Relaxed surfaces of MgZn2Cl6 (I212121)

Miller indices refer to the conventional cell with roughly a = 16.2 Å, b = 5.4 Å, c = 10.4 Å. A slab's termination, or an adsorbate's site, needn't be the most stable one. Unless it was free, the lattice is the bulk crystal's, which may come from another functional.

A (312) slab (48 Cl, 8 Mg and 16 Zn atoms), relaxed in r2SCAN+rVV10 with the first 24 atoms held:
72
Lattice="9.9335 0 0 -2.7213 14.7177 0 0 0 26.6872" pbc="T T F"
Zn 9.544 1.934 12.491
Mg 4.576 10.546 12.514
Zn 3.083 0.642 12.609
Zn -1.021 5.592 12.552
Mg 5.339 6.771 12.604
Zn 1.012 11.751 12.584
Cl 6.04 14.653 13.232
Cl 1.7 2.305 13.307
Cl 8.171 3.567 13.276
Cl 1.084 6.018 13.285
Cl 3.886 8.461 13.324
Cl 0.355 9.711 13.342
Cl 6.742 10.913 13.326
Cl 3.118 12.207 13.298
Cl 5.178 1.089 13.373
Cl 4.581 4.701 13.403
Cl 7.517 7.187 13.367
Cl -0.389 13.356 13.365
Zn 5.159 1.146 15.646
Zn 1.037 6.046 15.553
Zn 0.404 9.705 15.615
Mg 6.002 14.659 15.576
Zn 4.509 4.755 15.671
Mg 6.765 10.884 15.667
Cl 5.917 1.98 7.719
Cl 1.266 7.069 7.718
Cl 7.313 11.872 7.784
Cl 2.644 4.155 9.253
Mg 4.319 2.533 9.411
Mg 2.914 6.503 9.408
Zn 5.84 12.448 9.472
Zn 7.277 1.539 9.561
Zn 0.005 7.624 9.561
Zn -1.239 11.379 9.618
Cl 4.185 13.977 9.606
Cl -1.668 9.119 9.749
Cl 9.443 1.87 10.175
Cl 5.139 6.684 10.221
Cl 4.759 10.542 10.161
Cl 3.224 0.633 10.324
Cl -0.949 5.644 10.278
Cl 0.928 11.652 10.262
Cl 1.845 8.081 10.797
Cl 6.091 3.004 10.852
Cl -2.363 12.936 10.852
Cl -0.322 7.706 16.284
Cl 2.465 10.483 16.253
Cl 0.845 0.738 16.406
Cl 7.239 1.577 16.352
Cl 3.718 2.772 16.352
Cl 0.21 4.117 16.434
Cl 6.597 5.329 16.359
Cl 3.127 6.404 16.365
Cl 5.879 8.756 16.418
Cl 5.33 12.597 16.371
Cl 1.637 13.835 16.384
Cl -1.017 11.254 16.48
Zn 4.777 8.488 18.414
Zn 2.856 10.605 18.505
Mg 1.631 1.016 18.634
Zn 6.832 5.516 18.628
Zn 0.99 13.693 18.574
Mg -0.563 4.079 18.681
Cl 2.489 8.418 18.979
Cl -1.231 13.447 19.148
Cl -1.025 6.307 19.223
Cl 5.073 10.616 19.202
Cl 3.93 1.121 19.277
Cl 7.176 3.364 19.262
Cl 5.287 6.694 19.691
Cl 1.979 12.146 19.847
Cl 0.794 2.719 19.966

A (100) slab (24 Cl, 4 Mg and 8 Zn atoms), relaxed in r2SCAN+rVV10:
36
Lattice="5.3221 0 0 0 10.5221 0 0 0 30.4489" pbc="T T F"
Cl 2.428 0.005 7.114
Cl 5.157 7.825 7.211
Zn 3.8 9.396 8.263
Zn 0.876 7.154 9.012
Cl 5.309 5.278 9.827
Cl 5.263 10.282 9.815
Cl 2.67 2.599 9.858
Cl 2.75 7.865 9.856
Mg 3.984 1.173 11.167
Mg 1.367 3.962 11.225
Cl 5.316 2.569 12.513
Cl 2.673 5.33 12.608
Cl 0.002 7.851 12.642
Cl 2.639 10.411 12.611
Zn 3.966 9.148 13.938
Zn 1.345 6.571 13.968
Cl 2.656 2.598 15.164
Cl 0.028 5.215 15.226
Cl 5.294 10.477 15.223
Cl 2.666 7.859 15.285
Zn 3.977 1.31 16.481
Zn 1.357 3.887 16.51
Cl 2.649 0.069 17.841
Cl 5.32 2.59 17.807
Cl 2.683 5.15 17.838
Cl 0.006 7.831 17.936
Mg 3.955 9.223 19.224
Mg 1.338 6.434 19.282
Cl 0.013 0.017 20.622
Cl 2.572 2.604 20.593
Cl 0.059 5.021 20.634
Cl 2.652 7.86 20.591
Zn 4.446 1.893 21.437
Zn 1.523 4.135 22.186
Cl 0.165 2.564 23.238
Cl 2.894 5.266 23.334

A (312) slab (48 Cl, 8 Mg and 16 Zn atoms), relaxed in r2SCAN+rVV10 with the first 24 atoms held:
72
Lattice="9.9335 0 0 -2.7213 14.7177 0 0 0 26.6102" pbc="T T F"
Zn 2.463 10.159 12.45
Mg 0.216 4.054 12.473
Zn 6.584 5.258 12.543
Zn 1.83 13.817 12.512
Mg 0.978 0.279 12.563
Zn 5.935 8.867 12.568
Cl 1.68 8.161 13.191
Cl 1.089 11.793 13.235
Cl 3.935 14.244 13.244
Cl 3.156 0.695 13.326
Cl 9.459 1.969 13.283
Cl 5.928 3.218 13.301
Cl 2.381 4.421 13.285
Cl 8.691 5.715 13.257
Cl 5.184 6.864 13.324
Cl 8.029 9.315 13.332
Cl 4.551 10.53 13.266
Cl 7.432 12.926 13.362
Mg 1.641 8.167 15.535
Zn 3.888 14.272 15.512
Zn 5.977 3.212 15.574
Mg 2.404 4.392 15.626
Zn 8.01 9.371 15.605
Zn 7.361 12.98 15.63
Cl 4.897 5.071 6.971
Cl 6.796 0.616 7.666
Cl -1.109 10.097 7.747
Zn 4.82 4.797 9.081
Cl 5.503 12.405 9.104
Mg 8.456 0.038 9.326
Mg 7.167 10.789 9.338
Zn 5.546 1.189 9.498
Zn 0.185 9.913 9.632
Cl 3.977 2.759 9.801
Cl 0.493 4.182 10.133
Zn 1.322 6.245 10.104
Cl 3.455 6.538 10.089
Cl 2.371 10.148 10.143
Cl 0.745 0.251 10.181
Cl -0.324 7.696 10.172
Cl 1.887 13.908 10.243
Cl 6.74 5.203 10.287
Cl 6.086 8.91 10.292
Cl 7.408 1.58 10.756
Cl -1.045 11.432 10.79
Cl 3.862 8.477 16.145
Cl 0.241 10.036 16.127
Cl 7.993 3.999 16.215
Cl 0.898 6.1 16.201
Cl 5.265 1.178 16.294
Cl 3.205 12.145 16.346
Cl 7.275 7.447 16.372
Cl 6.553 10.988 16.359
Cl -0.517 13.602 16.372
Cl 5.956 14.57 16.4
Cl 1.442 2.381 16.517
Cl 4.532 4.735 16.467
Mg 4.372 10.166 17.696
Mg 1.16 11.711 18.01
Zn 0.301 2.407 18.508
Zn 8.006 4.281 18.527
Zn 7.442 7.751 18.724
Zn -0.521 13.932 18.786
Cl 7.989 2.021 18.97
Cl 1.723 13.846 18.989
Cl 2.518 10.187 19.114
Cl -0.996 11.754 19.132
Cl 0.256 4.565 19.206
Cl -0.424 8.146 19.16
Cl 5.891 9.322 19.299
Cl 6.551 5.707 19.389
Cl 1.256 0.867 19.889

A (010) slab (48 Cl, 8 Mg and 16 Zn atoms), relaxed in r2SCAN+rVV10 with the first 24 atoms held:
72
Lattice="10.5221 0 0 0 15.9893 0 0 0 24.9907" pbc="T T F"
Zn 3.909 10.725 11.149
Zn 6.613 13.259 11.149
Mg 4.023 0 11.165
Zn 6.613 2.73 11.181
Zn 3.909 5.265 11.181
Mg 6.499 7.995 11.165
Cl 5.364 1.377 12.509
Cl 10.419 1.377 12.482
Cl 2.631 3.927 12.495
Cl 7.892 4.067 12.495
Cl 0.103 6.618 12.482
Cl 5.158 6.618 12.509
Cl 7.892 9.326 12.495
Cl 2.631 9.411 12.495
Cl 0 11.992 12.526
Cl 5.261 11.992 12.465
Cl 7.892 14.572 12.495
Cl 2.631 14.658 12.495
Mg 1.238 0 13.826
Zn 9.17 2.73 13.81
Zn 1.352 5.265 13.81
Mg 9.284 7.995 13.826
Zn 1.352 10.725 13.842
Zn 9.17 13.259 13.842
Cl 10.447 1.366 7.061
Cl 2.396 14.411 7.077
Cl 7.814 14.795 7.1
Cl 7.788 3.946 7.214
Cl 10.267 11.818 7.2
Cl 10.504 6.862 7.469
Zn 8.738 13.232 8.201
Zn 9.075 5.397 8.301
Zn 9.038 2.421 8.434
Zn 1.36 12.793 8.358
Mg 1.27 15.979 8.378
Cl 3.088 12.158 9.606
Cl 10.28 3.945 9.66
Cl 0.037 14.353 9.655
Cl 2.634 1.293 9.776
Cl 2.639 6.475 9.765
Mg 0.461 7.48 9.761
Cl 5.127 9.298 9.818
Cl 7.827 11.92 9.804
Cl 5.43 14.704 9.846
Cl 7.777 1.268 9.888
Cl 5.281 4.001 9.872
Cl 8.19 6.785 9.971
Cl 0.243 9.671 10.034
Cl 2.929 1.209 15.019
Cl 5.504 14.313 14.957
Cl 0.02 3.994 15.118
Cl 2.516 6.727 15.103
Cl 0.169 9.28 15.145
Mg 5.722 0.515 15.23
Cl 7.9 1.519 15.226
Cl 7.895 6.701 15.214
Cl 2.566 12.064 15.187
Cl 10.388 14.686 15.173
Cl 5.019 4.049 15.331
Cl 5.298 9.631 15.336
Cl 8.349 11.826 15.385
Zn 3.777 5.574 16.557
Mg 6.531 8.005 16.613
Zn 6.621 11.191 16.633
Zn 3.814 2.597 16.69
Zn 3.477 10.752 16.789
Cl 5.243 1.133 17.522
Cl 2.527 4.049 17.777
Cl 5.006 12.166 17.791
Cl 5.186 6.628 17.929
Cl 2.553 9.189 17.891
Cl 7.657 9.573 17.914

A (110) slab (72 Cl, 12 Mg and 24 Zn atoms), relaxed in r2SCAN+rVV10 with the first 46 atoms held:
108
Lattice="9.9335 0 0 1.2121 17.8503 0 0 0 29.4693" pbc="T T F"
Cl 0.966 2.498 11.395
Cl 6.539 11.423 11.395
Cl 7.437 1.559 12.239
Cl 10.207 6.031 12.181
Mg 5.987 7.208 12.21
Cl 3.077 10.484 12.239
Cl 5.847 14.956 12.181
Mg 1.626 16.133 12.21
Cl 3.959 0.629 13.025
Cl 9.532 9.554 13.025
Zn 9.526 1.849 13.087
Cl 6.677 5.135 13.052
Zn 5.165 10.774 13.087
Cl 2.316 14.06 13.052
Zn 6.054 0.828 13.888
Cl 3.046 4.179 13.895
Cl 5.948 8.812 13.92
Zn 1.693 9.753 13.888
Cl 8.619 13.104 13.895
Cl 1.588 17.737 13.92
Mg 5.224 4.4 14.735
Cl 2.444 7.777 14.713
Mg 10.797 13.325 14.735
Cl 8.017 16.702 14.713
Cl 9.479 3.385 14.757
Cl 5.118 12.31 14.757
Cl 8.871 6.987 15.55
Cl 4.51 15.913 15.55
Cl 5.982 2.346 15.575
Zn 1.651 3.577 15.582
Cl 1.622 11.271 15.575
Zn 7.224 12.502 15.582
Cl 2.392 1.608 16.445
Cl 5.247 6.027 16.417
Zn 1.044 7.145 16.382
Cl 7.964 10.533 16.445
Cl 10.82 14.953 16.417
Zn 6.616 16.07 16.382
Cl 1.7 5.141 17.231
Cl 7.273 14.066 17.231
Cl 8.863 0.668 17.288
Mg 7.412 6.317 17.26
Cl 4.502 9.593 17.288
Mg 3.052 15.243 17.26
Cl 1.024 8.664 18.074
Cl 6.597 17.589 18.074
Cl 0.874 11.693 7.081
Cl 5.484 2.497 7.238
Cl 1.344 15.313 7.706
Cl 8.622 0.935 7.765
Cl 7.334 11.015 7.871
Cl 5.32 6.052 8.005
Cl 2.075 1.086 8.071
Zn 7.365 2.635 8.402
Mg 10.016 13.443 8.485
Zn 5.34 11.238 8.554
Cl 3.69 9.785 8.698
Cl 1.585 5.029 8.782
Zn 4.065 1.7 8.886
Mg 1.533 17.374 8.892
Zn 1.553 10.63 8.98
Cl 4.47 13.261 9.143
Cl 7.917 14.374 9.126
Cl 0.715 8.554 9.431
Mg 3.833 5.433 9.536
Cl 6.562 17.735 9.578
Cl 8.008 4.247 9.747
Cl 10.746 12.253 10.413
Cl 4.302 3.251 10.507
Zn 10.201 4.489 10.5
Cl 7.394 7.913 10.507
Zn 6.317 13.535 10.465
Cl 3.294 16.542 10.539
Cl 9.934 16.707 10.685
Zn 9.505 8.049 11.309
Zn 5.438 17.002 11.35
Cl 3.801 6.882 11.428
Zn 1.024 0.915 18.14
Zn 6.492 10.231 18.113
Cl 3.395 13.096 18.176
Cl 8.093 4.584 18.641
Cl 4.593 3.712 18.913
Cl 7.359 8.11 18.91
Zn 3.062 9.123 18.968
Cl 2.977 16.816 18.977
Zn 8.682 17.815 18.966
Cl 9.884 11.631 19.458
Cl 3.829 7.06 19.745
Cl 6.323 11.696 19.748
Cl 1.242 2.365 19.892
Cl 9.376 15.824 19.851
Mg 2.116 12.576 20.138
Mg 6.506 3.536 20.36
Cl 7.847 1.557 20.523
Zn 3.284 2.967 20.624
Cl 3.078 10.434 20.748
Cl 5.617 15.26 20.652
Zn 7.666 14.835 20.894
Zn 2.152 6.352 20.962
Zn 8.261 11.452 21.012
Mg 7.994 7.461 21.169
Cl 10.364 7.651 21.372
Cl 6.852 5.537 21.784
Cl 1.961 14.055 21.768
Cl 4.94 2.309 21.941
Cl 2.36 4.575 22.163
Cl 7.712 9.568 22.203
Cl 8.315 13.252 22.365

A (011) slab (72 Cl, 12 Mg and 24 Zn atoms), relaxed in r2SCAN+rVV10 with the first 42 atoms held:
108
Lattice="11.7915 0 0 0 15.9893 0 0 0 28.5676" pbc="T T F"
Cl 11.737 1.331 11.909
Cl 5.841 4.067 11.909
Cl 11.737 6.578 11.909
Cl 5.841 9.326 11.909
Cl 11.737 12.062 11.909
Cl 5.841 14.572 11.909
Cl 8.102 1.377 13.038
Cl 2.207 9.372 13.038
Cl 2.279 3.997 13.124
Cl 8.286 6.618 13.131
Cl 8.174 11.992 13.124
Cl 2.39 14.612 13.131
Mg 0.588 0 13.725
Zn 6.388 2.73 13.659
Zn 0.478 5.265 13.688
Mg 6.483 7.995 13.725
Zn 0.492 10.725 13.659
Zn 6.374 13.259 13.688
Cl 4.64 1.417 14.284
Cl 10.536 3.927 14.284
Cl 4.64 6.664 14.284
Cl 10.536 9.411 14.284
Cl 4.64 11.922 14.284
Cl 10.536 14.658 14.284
Mg 8.692 0 14.842
Mg 2.796 7.995 14.842
Zn 2.892 2.73 14.908
Zn 8.802 5.265 14.88
Zn 8.787 10.725 14.908
Zn 2.906 13.259 14.88
Cl 7.001 3.997 15.444
Cl 0.994 6.618 15.436
Cl 1.105 11.992 15.444
Cl 6.889 14.612 15.436
Cl 1.177 1.377 15.529
Cl 7.073 9.372 15.529
Cl 9.334 1.331 16.658
Cl 3.439 4.067 16.658
Cl 9.334 6.578 16.658
Cl 3.439 9.326 16.658
Cl 9.334 12.062 16.658
Cl 3.439 14.572 16.658
Cl 8.651 9.452 6.961
Cl 3.356 12.078 7.07
Cl 2.435 6.661 7.175
Cl 10.717 6.554 8.314
Cl 4.825 9.268 8.342
Cl 10.51 1.349 8.446
Cl 4.612 3.877 8.402
Cl 10.728 12.236 8.428
Zn 4.909 12.911 8.497
Cl 7.017 12.032 8.638
Cl 4.808 15.11 8.562
Mg 8.935 8.089 8.687
Zn 2.877 5.373 8.819
Zn 3.065 10.592 8.781
Zn 8.846 13.029 9.284
Cl 1.22 9.486 9.354
Cl 6.988 1.441 9.532
Cl 7.219 6.674 9.535
Cl 1.219 3.923 9.611
Zn 8.957 2.37 9.667
Cl 1.466 14.602 9.704
Zn 11.319 5.313 10.048
Mg 5.303 7.852 10.128
Zn 11.277 10.727 10.095
Mg 11.382 15.868 10.095
Zn 5.127 2.705 10.222
Cl 3.816 12.147 10.465
Cl 9.53 9.437 10.637
Cl 9.298 14.72 10.632
Mg 3.702 14.919 10.715
Cl 9.438 4.134 10.832
Cl 3.502 6.516 10.759
Cl 3.509 1.325 10.974
Cl 11.666 9.32 17.593
Cl 5.738 12.129 17.736
Cl 11.673 14.511 17.809
Cl 5.646 1.442 17.93
Cl 5.878 6.725 17.935
Mg 11.473 6.925 17.852
Cl 11.359 4.153 18.102
Zn 10.049 10.699 18.345
Mg 9.873 15.847 18.439
Zn 3.899 2.733 18.473
Mg 3.793 7.873 18.472
Zn 3.857 13.307 18.52
Cl 1.918 6.608 18.863
Zn 6.218 10.365 18.901
Cl 8.188 9.436 19.035
Cl 2.165 11.918 18.957
Cl 7.956 14.668 19.032
Cl 2.164 1.492 19.213
Zn 6.329 5.034 19.283
Zn 0.507 13.368 19.748
Zn 0.319 2.597 19.786
Mg 6.241 0.094 19.88
Cl 8.159 4.037 19.929
Cl 10.367 7.115 20.006
Cl 4.447 4.242 20.14
Zn 10.266 4.916 20.071
Cl 4.665 9.343 20.122
Cl 10.35 1.274 20.226
Cl 10.563 11.872 20.166
Cl 4.458 14.549 20.253
Cl 0.949 14.655 21.393
Cl 0.028 4.083 21.497
Cl 6.525 1.457 21.606
